Relaxed structures from a DFT study of the aqueous cleavage of the Si-O bond of Si(OSiH3)2(OCH3)-OSiH3 (a cluster model of SiO2) by HF2⁻; 3 further explicit waters

They can include metastable forms and fragments. Learned potentials proposed many of the starting structures.

The reactants' complex (1 C, 2 F, 19 H, 7 O and 4 Si atoms, charge -1, singlet), relaxed in B3LYP-D4 in a continuum of water:
33
pbc="F F F"
C -2.47 0.417 -0.636
O -1.323 0.202 0.197
Si 0.134 0.908 -0.004
O 1.138 0.175 1.015
Si 1.837 0.127 2.512
O 0.063 2.503 0.261
Si -0.554 3.779 1.106
O 0.641 0.689 -1.537
Si 1.104 1.615 -2.84
F 1.063 -3.057 1.931
F 2.268 -3.052 -0.008
O -1.469 -2.262 1.514
O -1.713 -3.225 -1.135
O 0.737 -2.194 -2.014
H -2.787 1.471 -0.593
H -2.244 0.145 -1.679
H -3.281 -0.222 -0.263
H 0.881 -0.418 3.501
H 2.204 1.511 2.901
H 3.052 -0.709 2.432
H -1.775 4.267 0.426
H 0.471 4.845 1.136
H -0.884 3.349 2.486
H 2.317 2.39 -2.492
H 0.003 2.536 -3.206
H 1.387 0.679 -3.947
H 1.667 -3.052 0.971
H -1.4 -1.353 1.155
H -0.539 -2.531 1.698
H -1.7 -2.96 -0.189
H -0.872 -2.855 -1.487
H 1.333 -2.495 -1.285
H 0.711 -1.224 -1.927

The products' complex (1 C, 2 F, 19 H, 7 O and 4 Si atoms, charge -1, singlet), relaxed in B3LYP-D4 in a continuum of water:
33
pbc="F F F"
C 2.01 -0.451 -1.304
O 1.039 -0.213 -0.289
Si -0.481 -0.888 -0.162
O -0.717 -2.164 0.892
Si -0.823 -3.796 0.658
O -1.754 -0.198 -0.982
Si -2.441 -0.446 -2.457
O -0.659 2.732 0.468
Si -0.736 3.099 -1.148
F -0.202 -1.989 -1.463
F -0.782 0.197 1.153
O 2.254 0.535 2.063
O 0.771 -1.491 3.337
O 1.356 3.192 2.319
H 1.608 -0.217 -2.301
H 2.354 -1.496 -1.294
H 2.867 0.209 -1.105
H 0.46 -4.366 0.181
H -1.144 -4.386 1.98
H -1.904 -4.134 -0.297
H -2.956 -1.83 -2.593
H -1.482 -0.169 -3.555
H -3.578 0.498 -2.568
H -0.359 4.528 -1.249
H -2.107 2.911 -1.682
H 0.206 2.275 -1.942
H 1.819 0.299 1.209
H 2.012 3.815 1.97
H 1.979 1.467 2.219
H -0.763 1.786 0.733
H 0.658 3.143 1.625
H 1.314 -0.746 2.993
H 0.182 -1.707 2.59

An intermediate (1 C, 2 F, 19 H, 7 O and 4 Si atoms, charge -1, singlet), relaxed in B3LYP-D4 in a continuum of water:
33
pbc="F F F"
C -0.609 1.284 2.044
O -0.545 1.02 0.644
Si 0.299 -0.392 -0.009
O -0.67 -1.427 0.869
Si -0.648 -3.067 1.083
O -0.161 0.099 -1.538
Si 0.384 -0.344 -3.039
O 1.758 0.117 0.631
Si 3.229 -0.633 0.76
F 1.118 -1.778 -0.714
F -0.629 3.079 -0.528
O -3.424 -0.517 0.725
O 2.113 2.949 0.151
O -2.876 0.904 -1.66
H -0.947 0.389 2.585
H -1.331 2.096 2.212
H 0.376 1.589 2.433
H 0.654 -3.523 1.623
H -1.713 -3.365 2.07
H -0.95 -3.786 -0.178
H -0.056 -1.713 -3.396
H 1.859 -0.248 -3.118
H -0.22 0.617 -3.991
H 4.078 0.275 1.569
H 3.11 -1.934 1.458
H 3.865 -0.826 -0.564
H 2.01 2.003 0.378
H -2.503 -0.783 0.908
H -3.34 0.011 -0.098
H 1.219 3.202 -0.145
H -2.925 1.862 -1.515
H -1.917 0.702 -1.61
H -0.607 2.139 -0.04
